Relaxed crystal structures

Pb(SeH)I (P63mc), relaxed in r2SCAN+rVV10:
{"group": "P6_3mc", "cell": {"a": 4.719, "c": 12.78}, "sites": [["Pb", "2b", "1/3", "2/3", 0], ["H", "2a", 0, 0, 0.2139], ["Se", "2a", 0, 0, 0.0991], ["I", "2b", "1/3", "2/3", 0.3487]]}

Sr(SH)I (P63mc), relaxed in r2SCAN+rVV10:
{"group": "P6_3mc", "cell": {"a": 4.896, "c": 11.292}, "sites": [["Sr", "2b", "1/3", "2/3", 0], ["H", "2a", 0, 0, 0.1916], ["S", "2a", 0, 0, 0.0728], ["I", "2b", "1/3", "2/3", 0.3225]]}

Cd(SH)Br (P63mc), relaxed in r2SCAN+rVV10:
{"group": "P6_3mc", "cell": {"a": 4.088, "c": 11.931}, "sites": [["Cd", "2b", "1/3", "2/3", 0], ["H", "2a", 0, 0, 0.2049], ["S", "2a", 0, 0, 0.092], ["Br", "2b", "1/3", "2/3", 0.3576]]}

Sr(SH)Br (P63mc), relaxed in r2SCAN+rVV10:
{"group": "P6_3mc", "cell": {"a": 4.577, "c": 12.506}, "sites": [["Sr", "2b", "1/3", "2/3", 0], ["H", "2b", "1/3", "2/3", 0.7099], ["S", "2b", "1/3", "2/3", 0.6028], ["Br", "2a", 0, 0, 0.3663]]}

Cd(SH)I (P63mc), relaxed in r2SCAN+rVV10:
{"group": "P6_3mc", "cell": {"a": 4.195, "c": 12.656}, "sites": [["Cd", "2b", "1/3", "2/3", 0], ["H", "2a", 0, 0, 0.1909], ["S", "2a", 0, 0, 0.0843], ["I", "2b", "1/3", "2/3", 0.3501]]}

Mg(SH)I (P63mc), relaxed in r2SCAN:
{"group": "P6_3mc", "cell": {"a": 4.075, "c": 13.118}, "sites": [["Mg", "2b", "1/3", "2/3", 0], ["H", "2a", 0, 0, 0.1834], ["S", "2a", 0, 0, 0.0808], ["I", "2b", "1/3", "2/3", 0.3594]]}
